Relaxed structures from a DFT study of these cases:
- Al vacancy in Mo3Al (Pm-3n)
- interstitial Mo in Mo3Al (Pm-3n)
- Mo on Al's site in Mo3Al (Pm-3n)
- interstitial Al in Mo3Al (Pm-3n)
- Al on Mo's site in Mo3Al (Pm-3n)
- Mo vacancy in Mo3Al (Pm-3n)

They can include metastable forms and reference structures, such as a clean host or a free molecule. Learned potentials proposed many of the starting structures, and made any amorphous part.

A periodic cell (Al55Mo162), relaxed in r2SCAN:
217
Lattice="14.8408 0 0 0 14.8408 0 0 0 14.8408" pbc="T T T"
Mo 12.392 1.262 0.011
Mo 2.425 3.688 0.009
Al 4.932 4.922 -0.001
Mo 2.488 6.183 0.008
Mo 12.323 6.236 0.008
Al 0.002 9.885 0.005
Al 4.956 9.876 0
Al 9.889 9.907 -0.001
Al 0.755 1.411 1.154
Mo 4.972 2.456 1.228
Mo 9.862 2.488 1.228
Mo 4.942 7.408 1.238
Mo 9.872 7.439 1.238
Mo 4.976 12.341 1.236
Mo 9.906 12.38 1.235
Mo 14.83 7.482 1.259
Mo 0.021 12.306 1.251
Mo 14.363 3.234 1.362
Mo 8.673 0.003 2.475
Mo 13.632 0.019 2.465
Al 2.546 2.498 2.517
Al 7.414 2.473 2.472
Al 12.217 2.473 2.535
Mo 6.167 4.943 2.475
Mo 1.219 5.039 2.49
Mo 3.703 4.956 2.47
Mo 8.626 4.957 2.478
Mo 11.061 5.007 2.483
Al 2.472 7.437 2.478
Al 7.407 7.423 2.474
Al 12.329 7.502 2.485
Mo 1.238 9.885 2.481
Mo 3.729 9.866 2.478
Mo 6.193 9.89 2.477
Mo 8.655 9.898 2.476
Mo 11.121 9.924 2.477
Mo 13.598 9.91 2.482
Al 2.533 12.267 2.477
Al 7.44 12.365 2.472
Al 12.391 12.382 2.469
Mo 3.773 14.794 2.478
Mo 6.211 14.831 2.479
Mo 11.14 14.835 2.469
Mo 13.515 5.14 2.557
Mo 1.34 14.579 2.673
Mo 4.961 2.461 3.715
Mo 9.856 2.489 3.726
Mo 14.816 2.466 3.694
Mo 4.944 7.412 3.714
Mo 9.872 7.438 3.72
Mo 14.837 7.468 3.737
Mo 0.012 12.336 3.731
Mo 4.975 12.354 3.72
Mo 9.905 12.377 3.709
Al 9.9 0.009 4.947
Mo 7.422 1.236 4.949
Mo 2.468 3.71 4.947
Al 4.939 4.94 4.947
Mo 7.41 6.185 4.948
Mo 7.42 8.658 4.95
Mo 7.426 11.13 4.949
Mo 7.432 13.603 4.947
Mo 12.372 13.61 4.939
Mo 2.486 1.216 4.956
Mo 12.369 1.247 4.954
Mo 7.412 3.711 4.951
Mo 12.358 3.738 4.965
Al 9.879 4.959 4.958
Al 14.839 4.959 4.959
Mo 2.472 6.188 4.954
Mo 12.345 6.216 4.974
Mo 2.479 8.65 4.959
Mo 12.359 8.678 4.965
Al 0 9.897 4.961
Al 4.954 9.883 4.952
Al 9.891 9.906 4.951
Mo 2.484 11.112 4.969
Mo 12.366 11.142 4.951
Mo 2.496 13.575 4.984
Al 4.958 14.829 4.956
Al 14.83 14.832 4.983
Mo 0.005 2.475 6.185
Mo 4.947 2.469 6.185
Mo 9.891 2.48 6.19
Mo 4.946 7.413 6.187
Mo 9.883 7.432 6.189
Mo 14.836 7.427 6.199
Mo 0.009 12.354 6.199
Mo 4.964 12.353 6.192
Mo 9.9 12.376 6.183
Mo 8.663 0.001 7.419
Mo 11.133 0.003 7.417
Mo 13.603 0.003 7.421
Al 2.474 2.466 7.42
Al 7.421 2.473 7.419
Al 12.369 2.476 7.423
Mo 1.237 4.94 7.42
Mo 3.709 4.942 7.42
Mo 6.18 4.946 7.42
Mo 8.652 4.949 7.423
Mo 13.6 4.944 7.42
Mo 11.124 4.951 7.425
Al 2.473 7.415 7.426
Al 7.417 7.42 7.422
Al 12.361 7.425 7.432
Mo 1.241 9.89 7.427
Mo 3.716 9.885 7.426
Mo 6.188 9.891 7.423
Mo 8.658 9.895 7.423
Mo 11.13 9.899 7.424
Mo 13.603 9.897 7.428
Al 2.486 12.358 7.434
Al 7.431 12.366 7.42
Al 12.37 12.372 7.418
Mo 1.247 14.837 7.42
Mo 3.723 14.835 7.426
Mo 6.195 14.837 7.42
Mo 0 2.475 8.657
Mo 4.951 2.471 8.652
Mo 9.895 2.476 8.657
Mo 4.947 7.414 8.659
Mo 9.888 7.424 8.659
Mo 14.839 7.419 8.66
Mo 0.003 12.359 8.657
Mo 4.959 12.358 8.657
Mo 9.899 12.369 8.655
Al 0.01 0 9.872
Al 9.902 0.002 9.89
Mo 2.479 1.231 9.891
Mo 7.427 1.235 9.888
Mo 12.374 1.238 9.89
Mo 2.472 3.707 9.89
Mo 7.42 3.71 9.89
Mo 12.369 3.711 9.894
Al 4.944 4.942 9.894
Al 14.839 4.938 9.885
Al 9.891 4.951 9.888
Mo 2.474 6.179 9.892
Mo 7.417 6.183 9.892
Mo 12.364 6.187 9.891
Mo 2.476 8.65 9.894
Mo 7.421 8.655 9.893
Mo 12.364 8.66 9.892
Al 0.002 9.888 9.894
Al 4.951 9.885 9.894
Al 9.894 9.897 9.894
Mo 2.48 11.12 9.891
Mo 7.424 11.128 9.892
Mo 12.369 11.131 9.89
Mo 2.484 13.594 9.887
Mo 7.431 13.601 9.89
Mo 12.37 13.604 9.888
Al 4.958 14.832 9.883
Mo 4.96 2.465 11.118
Mo 9.896 2.478 11.122
Mo 4.944 7.413 11.13
Mo 9.886 7.425 11.128
Mo 14.837 7.416 11.12
Mo 0.007 12.361 11.111
Mo 4.964 12.354 11.123
Mo 9.9 12.37 11.127
Mo 0.004 2.465 11.151
Al 2.478 2.475 12.344
Mo 1.235 4.941 12.344
Mo 11.112 4.963 12.349
Mo 13.582 4.951 12.345
Mo 1.265 14.822 12.324
Mo 3.739 14.822 12.338
Mo 6.204 14.835 12.35
Mo 13.604 14.834 12.317
Mo 11.134 0.001 12.366
Al 7.429 2.472 12.36
Al 12.372 2.471 12.365
Mo 3.708 4.939 12.371
Mo 6.179 4.944 12.364
Mo 8.647 4.95 12.358
Al 2.469 7.41 12.364
Al 7.413 7.419 12.365
Al 12.358 7.426 12.361
Mo 1.243 9.884 12.358
Mo 3.715 9.88 12.365
Mo 6.187 9.889 12.365
Mo 8.656 9.893 12.364
Mo 11.128 9.898 12.364
Mo 13.601 9.89 12.356
Al 2.49 12.353 12.355
Al 7.432 12.363 12.364
Al 12.373 12.365 12.359
Mo 8.67 14.838 12.361
Mo 4.975 2.463 13.588
Mo 9.885 2.481 13.592
Mo 14.839 2.492 13.635
Mo 4.941 7.407 13.603
Mo 9.881 7.435 13.599
Mo 14.831 7.477 13.583
Mo 0.017 12.275 13.57
Mo 4.962 12.344 13.595
Mo 9.901 12.372 13.6
Al 14.76 14.568 14.642
Mo 2.712 1.161 14.697
Al 0.019 5.154 14.713
Al 9.904 0.021 14.839
Mo 7.436 1.237 14.837
Mo 7.414 3.713 14.836
Mo 12.256 3.761 14.79
Al 9.845 4.975 14.833
Mo 7.4 6.188 14.839
Mo 2.48 8.649 14.834
Mo 7.419 8.657 14.838
Mo 12.353 8.681 14.832
Mo 2.488 11.106 14.832
Mo 7.426 11.124 14.838
Mo 12.368 11.135 14.836
Mo 2.519 13.554 14.835
Mo 7.455 13.593 14.837
Mo 12.332 13.598 14.834
Al 5.041 14.789 14.833

A periodic cell (Al54Mo163), relaxed in r2SCAN:
217
Lattice="14.8408 0 0 0 14.8408 0 0 0 14.8408" pbc="T T T"
Mo 2.477 6.17 0.005
Al 4.946 9.889 0.001
Al 9.889 9.902 -0.001
Al 14.835 9.882 0.004
Mo 12.363 11.136 0.002
Mo 2.485 13.591 0.035
Mo 12.359 13.608 0.008
Mo 4.967 2.467 1.215
Mo 9.864 2.485 1.22
Mo 14.377 2.748 1.167
Mo 4.944 7.426 1.235
Mo 9.881 7.433 1.236
Mo 14.825 7.429 1.241
Mo 4.962 12.354 1.231
Mo 9.897 12.373 1.235
Mo 14.832 12.311 1.258
Mo 1.443 1.443 1.443
Al 7.441 2.474 2.449
Mo 6.17 0.005 2.477
Mo 13.591 0.035 2.485
Al 12.223 2.482 2.545
Mo 1.215 4.967 2.467
Mo 6.199 4.954 2.475
Mo 8.646 4.961 2.476
Mo 11.098 4.978 2.47
Mo 13.564 5.006 2.492
Mo 3.745 5.075 2.472
Al 2.449 7.441 2.474
Al 7.413 7.431 2.473
Al 12.347 7.441 2.479
Mo 1.22 9.864 2.485
Mo 3.725 9.858 2.48
Mo 6.19 9.901 2.474
Mo 8.654 9.899 2.475
Mo 11.119 9.9 2.477
Mo 13.586 9.873 2.482
Al 2.545 12.223 2.482
Al 7.425 12.372 2.469
Al 12.369 12.37 2.479
Mo 3.691 14.823 2.452
Mo 8.647 14.837 2.472
Mo 11.115 14.83 2.467
Mo 1.167 14.377 2.748
Al 2.789 2.789 2.789
Mo 5.075 2.472 3.745
Mo 9.858 2.48 3.725
Mo 14.823 2.452 3.691
Mo 4.951 7.432 3.717
Mo 9.882 7.426 3.714
Mo 14.828 7.415 3.722
Mo 4.961 12.368 3.718
Mo 9.893 12.373 3.711
Mo 14.805 12.271 3.764
Al 9.889 0.001 4.946
Mo 7.426 1.235 4.944
Al 14.839 4.941 4.94
Mo 7.422 6.188 4.948
Mo 7.422 11.13 4.945
Mo 7.42 13.604 4.942
Al 4.94 14.839 4.941
Mo 2.467 1.215 4.967
Mo 12.354 1.231 4.962
Mo 7.432 3.717 4.951
Mo 12.368 3.718 4.961
Al 4.953 4.953 4.953
Al 9.893 4.951 4.951
Mo 2.475 6.199 4.954
Mo 12.356 6.189 4.958
Mo 2.476 8.646 4.961
Mo 7.422 8.66 4.951
Mo 12.356 8.653 4.957
Al 4.951 9.893 4.951
Al 9.887 9.896 4.951
Al 14.832 9.855 4.968
Mo 2.47 11.098 4.978
Mo 12.354 11.118 4.959
Mo 2.492 13.564 5.006
Mo 12.352 13.588 4.951
Al 14.797 14.826 5.033
Mo 2.472 3.745 5.075
Mo 0.005 2.477 6.17
Mo 4.954 2.475 6.199
Mo 9.901 2.474 6.19
Mo 4.948 7.422 6.188
Mo 9.891 7.423 6.186
Mo 14.836 7.409 6.195
Mo 14.839 12.334 6.217
Mo 4.958 12.356 6.189
Mo 9.893 12.367 6.186
Al 2.474 2.449 7.441
Al 7.431 2.473 7.413
Al 12.372 2.469 7.425
Mo 1.235 4.944 7.426
Mo 6.188 4.948 7.422
Mo 11.13 4.945 7.422
Mo 13.604 4.942 7.42
Mo 3.717 4.951 7.432
Mo 8.66 4.951 7.422
Al 2.473 7.413 7.431
Al 7.421 7.421 7.421
Al 12.363 7.416 7.427
Mo 1.236 9.881 7.433
Mo 3.714 9.882 7.426
Mo 6.186 9.891 7.423
Mo 8.657 9.891 7.423
Mo 11.128 9.891 7.427
Mo 13.598 9.884 7.433
Al 2.479 12.347 7.441
Al 7.427 12.363 7.416
Al 12.364 12.361 7.429
Mo 1.241 14.825 7.429
Mo 3.722 14.828 7.415
Mo 6.195 14.836 7.409
Mo 8.662 14.837 7.418
Mo 11.128 14.836 7.423
Mo 13.595 14.832 7.438
Mo 4.961 2.476 8.646
Mo 14.837 2.472 8.647
Mo 9.899 2.475 8.654
Mo 4.951 7.422 8.66
Mo 9.891 7.423 8.657
Mo 14.837 7.418 8.662
Mo 4.957 12.356 8.653
Mo 9.896 12.365 8.657
Mo 14.838 12.356 8.672
Al 9.902 -0.001 9.889
Mo 2.485 1.22 9.864
Mo 7.433 1.236 9.881
Mo 12.373 1.235 9.897
Mo 2.48 3.725 9.858
Mo 7.426 3.714 9.882
Mo 12.373 3.711 9.893
Al 0.001 4.946 9.889
Al 4.951 4.951 9.893
Al 9.896 4.951 9.887
Mo 2.474 6.19 9.901
Mo 7.423 6.186 9.891
Mo 12.367 6.186 9.893
Mo 2.475 8.654 9.899
Mo 7.423 8.657 9.891
Mo 12.365 8.657 9.896
Al -0.001 9.889 9.902
Al 4.951 9.887 9.896
Al 9.895 9.895 9.895
Mo 2.477 11.119 9.9
Mo 7.427 11.128 9.891
Mo 12.366 11.129 9.901
Mo 2.482 13.586 9.873
Mo 7.433 13.598 9.884
Mo 12.37 13.601 9.899
Al 0.004 14.835 9.882
Al 4.968 14.832 9.855
Mo 4.978 2.47 11.098
Mo 9.9 2.477 11.119
Mo 14.83 2.467 11.115
Mo 4.945 7.422 11.13
Mo 9.891 7.427 11.128
Mo 14.836 7.423 11.128
Mo 0.002 12.363 11.136
Mo 4.959 12.354 11.118
Mo 9.901 12.366 11.129
Al 2.482 2.545 12.223
Al 7.441 2.479 12.347
Mo 1.258 14.832 12.311
Mo 3.764 14.805 12.271
Mo 6.217 14.839 12.334
Mo 11.136 0.002 12.363
Mo 13.608 0.008 12.359
Al 12.37 2.479 12.369
Mo 1.231 4.962 12.354
Mo 3.718 4.961 12.368
Mo 6.189 4.958 12.356
Mo 8.653 4.957 12.356
Mo 11.118 4.959 12.354
Mo 13.588 4.951 12.352
Al 2.469 7.425 12.372
Al 7.416 7.427 12.363
Al 12.361 7.429 12.364
Mo 1.235 9.897 12.373
Mo 3.711 9.893 12.373
Mo 6.186 9.893 12.367
Mo 8.657 9.896 12.365
Mo 11.129 9.901 12.366
Mo 13.601 9.899 12.37
Al 2.479 12.369 12.37
Al 7.429 12.364 12.361
Al 12.373 12.373 12.373
Mo 8.672 14.838 12.356
Mo 0.035 2.485 13.591
Mo 5.006 2.492 13.564
Mo 9.873 2.482 13.586
Mo 4.942 7.42 13.604
Mo 9.884 7.433 13.598
Mo 14.832 7.438 13.595
Mo 0.008 12.359 13.608
Mo 4.951 12.352 13.588
Mo 9.899 12.37 13.601
Mo 2.748 1.167 14.377
Al 9.882 0.004 14.835
Mo 7.429 1.241 14.825
Mo 12.311 1.258 14.832
Mo 2.452 3.691 14.823
Mo 7.415 3.722 14.828
Mo 12.271 3.764 14.805
Al 4.941 4.94 14.839
Al 9.855 4.968 14.832
Al 14.826 5.033 14.797
Mo 7.409 6.195 14.836
Mo 12.334 6.217 14.839
Mo 2.472 8.647 14.837
Mo 7.418 8.662 14.837
Mo 12.356 8.672 14.838
Mo 2.467 11.115 14.83
Mo 7.423 11.128 14.836
Mo 7.438 13.595 14.832
Al 5.033 14.797 14.826
Al 14.797 14.797 14.797

A periodic cell (Al53Mo162), relaxed in r2SCAN:
215
Lattice="14.8408 0 0 0 14.8408 0 0 0 14.8408" pbc="T T T"
Al 4.908 0 0
Al 9.933 0 0
Mo 2.422 1.223 0
Mo 7.42 1.23 0
Mo 12.419 1.223 0
Mo 2.479 3.701 0
Mo 7.42 3.706 0
Mo 12.362 3.701 0
Al 0 4.908 0
Al 4.945 4.946 0
Al 9.896 4.946 0
Mo 2.468 6.181 0
Mo 7.42 6.182 0
Mo 12.373 6.181 0
Mo 2.468 8.66 0
Mo 7.42 8.659 0
Mo 12.373 8.66 0
Al 0 9.933 0
Al 4.945 9.895 0
Al 9.896 9.895 0
Mo 2.479 11.139 0
Mo 7.42 11.135 0
Mo 12.362 11.139 0
Mo 2.422 13.617 0
Mo 7.42 13.611 0
Mo 12.419 13.617 0
Mo 0 2.422 1.223
Mo 4.945 2.471 1.235
Mo 9.895 2.471 1.235
Mo 0 7.42 1.23
Mo 4.946 7.42 1.236
Mo 9.895 7.42 1.236
Mo 0 12.419 1.223
Mo 4.945 12.37 1.235
Mo 9.895 12.37 1.235
Mo 1.223 0 2.422
Mo 13.617 0 2.422
Mo 3.701 0 2.479
Mo 6.181 0 2.468
Mo 8.66 0 2.468
Mo 11.139 0 2.479
Al 2.47 2.47 2.47
Al 7.42 2.472 2.472
Al 12.371 2.47 2.47
Mo 1.235 4.945 2.471
Mo 3.709 4.944 2.473
Mo 6.183 4.946 2.473
Mo 8.658 4.946 2.473
Mo 11.131 4.944 2.473
Mo 13.606 4.945 2.471
Al 2.472 7.42 2.472
Al 7.42 7.42 2.473
Al 12.369 7.42 2.472
Mo 1.235 9.895 2.471
Mo 3.709 9.896 2.473
Mo 6.183 9.895 2.473
Mo 8.658 9.895 2.473
Mo 11.131 9.896 2.473
Mo 13.606 9.895 2.471
Al 2.47 12.371 2.47
Al 7.42 12.369 2.472
Al 12.371 12.371 2.47
Mo 0 2.479 3.701
Mo 4.944 2.473 3.709
Mo 9.896 2.473 3.709
Mo 0 7.42 3.706
Mo 4.946 7.42 3.709
Mo 9.895 7.42 3.709
Mo 0 12.362 3.701
Mo 4.944 12.368 3.709
Mo 9.896 12.368 3.709
Al 0 0 4.908
Al 4.946 0 4.945
Al 9.895 0 4.945
Mo 2.471 1.235 4.945
Mo 7.42 1.236 4.946
Mo 12.37 1.235 4.945
Mo 2.473 3.709 4.944
Mo 7.42 3.709 4.946
Mo 12.368 3.709 4.944
Al 0 4.945 4.946
Al 4.947 4.947 4.947
Al 9.894 4.947 4.947
Mo 2.473 6.183 4.946
Mo 7.42 6.183 4.946
Mo 12.368 6.183 4.946
Mo 2.473 8.658 4.946
Mo 7.42 8.657 4.946
Mo 12.368 8.658 4.946
Al 0 9.896 4.946
Al 4.947 9.894 4.947
Al 9.894 9.894 4.947
Mo 2.473 11.131 4.944
Mo 7.42 11.132 4.946
Mo 12.368 11.131 4.944
Mo 2.471 13.606 4.945
Mo 7.42 13.605 4.946
Mo 12.37 13.606 4.945
Mo 0 2.468 6.181
Mo 4.946 2.473 6.183
Mo 9.895 2.473 6.183
Mo 0 7.42 6.182
Mo 4.946 7.42 6.183
Mo 9.895 7.42 6.183
Mo 0 12.373 6.181
Mo 4.946 12.368 6.183
Mo 9.895 12.368 6.183
Mo 1.23 0 7.42
Mo 3.706 0 7.42
Mo 6.182 0 7.42
Mo 8.659 0 7.42
Mo 11.135 0 7.42
Mo 13.611 0 7.42
Al 2.472 2.472 7.42
Al 7.42 2.473 7.42
Al 12.369 2.472 7.42
Mo 1.236 4.946 7.42
Mo 3.709 4.946 7.42
Mo 6.183 4.946 7.42
Mo 8.657 4.946 7.42
Mo 11.132 4.946 7.42
Mo 13.605 4.946 7.42
Al 2.473 7.42 7.42
Al 7.42 7.42 7.42
Al 12.368 7.42 7.42
Mo 1.236 9.895 7.42
Mo 3.709 9.895 7.42
Mo 6.183 9.895 7.42
Mo 8.657 9.895 7.42
Mo 11.132 9.895 7.42
Mo 13.605 9.895 7.42
Al 2.472 12.369 7.42
Al 7.42 12.368 7.42
Al 12.369 12.369 7.42
Mo 0 2.468 8.66
Mo 4.946 2.473 8.658
Mo 9.895 2.473 8.658
Mo 0 7.42 8.659
Mo 4.946 7.42 8.657
Mo 9.895 7.42 8.657
Mo 0 12.373 8.66
Mo 4.946 12.368 8.658
Mo 9.895 12.368 8.658
Al 0 0 9.933
Al 4.946 0 9.896
Al 9.895 0 9.896
Mo 2.471 1.235 9.895
Mo 7.42 1.236 9.895
Mo 12.37 1.235 9.895
Mo 2.473 3.709 9.896
Mo 7.42 3.709 9.895
Mo 12.368 3.709 9.896
Al 0 4.945 9.895
Al 4.947 4.947 9.894
Al 9.894 4.947 9.894
Mo 2.473 6.183 9.895
Mo 7.42 6.183 9.895
Mo 12.368 6.183 9.895
Mo 2.473 8.658 9.895
Mo 7.42 8.657 9.895
Mo 12.368 8.658 9.895
Al 0 9.896 9.895
Al 4.947 9.894 9.894
Al 9.894 9.894 9.894
Mo 2.473 11.131 9.896
Mo 7.42 11.132 9.895
Mo 12.368 11.131 9.896
Mo 2.471 13.606 9.895
Mo 7.42 13.605 9.895
Mo 12.37 13.606 9.895
Mo 0 2.479 11.139
Mo 4.944 2.473 11.131
Mo 9.896 2.473 11.131
Mo 0 7.42 11.135
Mo 4.946 7.42 11.132
Mo 9.895 7.42 11.132
Mo 0 12.362 11.139
Mo 4.944 12.368 11.131
Mo 9.896 12.368 11.131
Mo 1.223 0 12.419
Mo 3.701 0 12.362
Mo 6.181 0 12.373
Mo 8.66 0 12.373
Mo 11.139 0 12.362
Mo 13.617 0 12.419
Al 2.47 2.47 12.371
Al 7.42 2.472 12.369
Al 12.371 2.47 12.371
Mo 1.235 4.945 12.37
Mo 3.709 4.944 12.368
Mo 6.183 4.946 12.368
Mo 8.658 4.946 12.368
Mo 11.131 4.944 12.368
Mo 13.606 4.945 12.37
Al 2.472 7.42 12.369
Al 7.42 7.42 12.368
Al 12.369 7.42 12.369
Mo 1.235 9.895 12.37
Mo 3.709 9.896 12.368
Mo 6.183 9.895 12.368
Mo 8.658 9.895 12.368
Mo 11.131 9.896 12.368
Mo 13.606 9.895 12.37
Al 2.47 12.371 12.371
Al 7.42 12.369 12.369
Al 12.371 12.371 12.371
Mo 0 2.422 13.617
Mo 4.945 2.471 13.606
Mo 9.895 2.471 13.606
Mo 0 7.42 13.611
Mo 4.946 7.42 13.605
Mo 9.895 7.42 13.605
Mo 0 12.419 13.617
Mo 4.945 12.37 13.606
Mo 9.895 12.37 13.606

A periodic cell (Al54Mo161), relaxed in r2SCAN:
215
Lattice="14.8408 0 0 0 14.8408 0 0 0 14.8408" pbc="T T T"
Al 0.049 0 0.05
Al 4.951 0 0.014
Al 9.908 0 0.01
Mo 7.419 1.235 0.007
Mo 2.471 3.708 0.011
Mo 7.42 3.709 0.003
Mo 12.366 3.71 0.003
Al -0.001 4.947 -0.001
Al 4.945 4.946 0
Al 9.893 4.945 0.001
Mo 2.472 6.181 -0.001
Mo 7.42 6.184 0
Mo 12.365 6.183 0
Mo 2.472 8.66 -0.001
Mo 7.42 8.657 0
Mo 12.365 8.657 0
Al -0.001 9.894 -0.001
Al 4.945 9.895 0
Al 9.893 9.896 0.001
Mo 2.471 11.133 0.011
Mo 7.42 11.132 0.003
Mo 12.366 11.131 0.003
Mo 7.419 13.605 0.007
Mo 4.927 2.478 1.239
Mo 9.895 2.466 1.238
Mo 14.809 2.5 1.24
Mo 0.002 7.42 1.235
Mo 4.946 7.42 1.237
Mo 9.893 7.42 1.238
Mo 14.809 12.341 1.24
Mo 4.927 12.363 1.239
Mo 9.895 12.375 1.238
Mo 3.624 0 2.473
Mo 6.133 0 2.473
Mo 8.657 0 2.473
Mo 11.182 0 2.473
Mo 13.69 0 2.473
Al 2.424 2.424 2.473
Al 7.406 2.463 2.473
Al 12.363 2.459 2.473
Mo 1.238 4.949 2.473
Mo 3.702 4.931 2.473
Mo 6.179 4.945 2.473
Mo 8.653 4.94 2.473
Mo 11.131 4.945 2.473
Mo 13.605 4.946 2.473
Al 2.477 7.42 2.473
Al 7.42 7.42 2.473
Al 12.369 7.42 2.473
Mo 1.238 9.892 2.473
Mo 3.702 9.91 2.473
Mo 6.179 9.896 2.473
Mo 8.653 9.901 2.473
Mo 11.131 9.896 2.473
Mo 13.605 9.895 2.473
Al 2.424 12.417 2.473
Al 7.406 12.378 2.473
Al 12.363 12.381 2.473
Mo 4.927 2.478 3.707
Mo 9.895 2.466 3.709
Mo 14.809 2.5 3.707
Mo 0.002 7.42 3.712
Mo 4.946 7.42 3.71
Mo 9.893 7.42 3.709
Mo 14.809 12.341 3.707
Mo 4.927 12.363 3.707
Mo 9.895 12.375 3.709
Al 0.049 0 4.897
Al 4.951 0 4.933
Al 9.908 0 4.937
Mo 7.419 1.235 4.939
Mo 2.471 3.708 4.936
Mo 7.42 3.709 4.944
Mo 12.366 3.71 4.944
Al -0.001 4.947 4.948
Al 4.945 4.946 4.947
Al 9.893 4.945 4.946
Mo 2.472 6.181 4.948
Mo 7.42 6.184 4.947
Mo 12.365 6.183 4.947
Mo 2.472 8.66 4.948
Mo 7.42 8.657 4.947
Mo 12.365 8.657 4.947
Al -0.001 9.894 4.948
Al 4.945 9.895 4.947
Al 9.893 9.896 4.946
Mo 2.471 11.133 4.936
Mo 7.42 11.132 4.944
Mo 12.366 11.131 4.944
Mo 7.419 13.605 4.939
Mo 2.505 1.233 4.974
Mo 12.388 1.234 4.951
Mo 2.505 13.608 4.974
Mo 12.388 13.607 4.951
Mo 0.003 2.462 6.181
Mo 4.949 2.471 6.183
Mo 9.894 2.47 6.182
Mo 0 7.42 6.184
Mo 4.945 7.42 6.184
Mo 9.891 7.42 6.183
Mo 0.003 12.379 6.181
Mo 4.949 12.37 6.183
Mo 9.894 12.371 6.182
Mo 1.236 0 7.423
Mo 3.709 0 7.419
Mo 6.184 0 7.418
Mo 8.662 0 7.414
Mo 11.135 0 7.418
Mo 13.612 0 7.404
Al 2.474 2.475 7.42
Al 7.421 2.472 7.418
Al 12.369 2.474 7.419
Mo 1.237 4.946 7.419
Mo 3.71 4.948 7.421
Mo 6.183 4.944 7.418
Mo 8.657 4.946 7.419
Mo 11.131 4.945 7.418
Mo 13.605 4.948 7.422
Al 2.472 7.42 7.42
Al 7.419 7.42 7.421
Al 12.366 7.42 7.42
Mo 1.237 9.895 7.419
Mo 3.71 9.893 7.421
Mo 6.183 9.896 7.418
Mo 8.657 9.895 7.419
Mo 11.131 9.896 7.418
Mo 13.605 9.893 7.422
Al 2.474 12.366 7.42
Al 7.421 12.368 7.418
Al 12.369 12.367 7.419
Mo 0.001 2.474 8.654
Mo 4.949 2.473 8.657
Mo 9.894 2.474 8.658
Mo -0.001 7.42 8.657
Mo 4.947 7.42 8.657
Mo 9.894 7.42 8.656
Mo 0.001 12.367 8.654
Mo 4.949 12.367 8.657
Mo 9.894 12.367 8.658
Al 4.945 0 9.894
Al 9.894 0 9.894
Al 14.837 0 9.894
Mo 2.471 1.238 9.894
Mo 7.421 1.236 9.894
Mo 12.368 1.236 9.894
Mo 2.474 3.711 9.894
Mo 7.423 3.71 9.894
Mo 12.369 3.711 9.894
Al 0.001 4.947 9.894
Al 4.948 4.947 9.894
Al 9.895 4.947 9.894
Mo 2.474 6.183 9.894
Mo 7.42 6.183 9.894
Mo 12.367 6.183 9.894
Mo 2.474 8.657 9.894
Mo 7.42 8.658 9.894
Mo 12.367 8.657 9.894
Al 0.001 9.894 9.894
Al 4.948 9.894 9.894
Al 9.895 9.893 9.894
Mo 2.474 11.13 9.894
Mo 7.423 11.131 9.894
Mo 12.369 11.13 9.894
Mo 2.471 13.602 9.894
Mo 7.421 13.605 9.894
Mo 12.368 13.604 9.894
Mo 0.001 2.474 11.134
Mo 4.949 2.473 11.131
Mo 9.894 2.474 11.13
Mo -0.001 7.42 11.131
Mo 4.947 7.42 11.131
Mo 9.894 7.42 11.131
Mo 0.001 12.367 11.134
Mo 4.949 12.367 11.131
Mo 9.894 12.367 11.13
Mo 1.236 0 12.365
Mo 3.709 0 12.368
Mo 6.184 0 12.37
Mo 8.662 0 12.374
Mo 11.135 0 12.369
Mo 13.612 0 12.383
Al 2.474 2.475 12.367
Al 7.421 2.472 12.369
Al 12.369 2.474 12.368
Mo 1.237 4.946 12.369
Mo 3.71 4.948 12.366
Mo 6.183 4.944 12.37
Mo 8.657 4.946 12.368
Mo 11.131 4.945 12.37
Mo 13.605 4.948 12.366
Al 2.472 7.42 12.367
Al 7.419 7.42 12.367
Al 12.366 7.42 12.368
Mo 1.237 9.895 12.369
Mo 3.71 9.893 12.366
Mo 6.183 9.896 12.37
Mo 8.657 9.895 12.368
Mo 11.131 9.896 12.37
Mo 13.605 9.893 12.366
Al 2.474 12.366 12.367
Al 7.421 12.368 12.369
Al 12.369 12.367 12.368
Mo 0.003 2.462 13.606
Mo 4.949 2.471 13.605
Mo 9.894 2.47 13.605
Mo 0 7.42 13.604
Mo 4.945 7.42 13.603
Mo 9.891 7.42 13.604
Mo 0.003 12.379 13.606
Mo 4.949 12.37 13.605
Mo 9.894 12.371 13.605
Mo 2.505 1.233 14.814
Mo 12.388 1.234 14.836
Mo 2.505 13.608 14.814
Mo 12.388 13.607 14.836
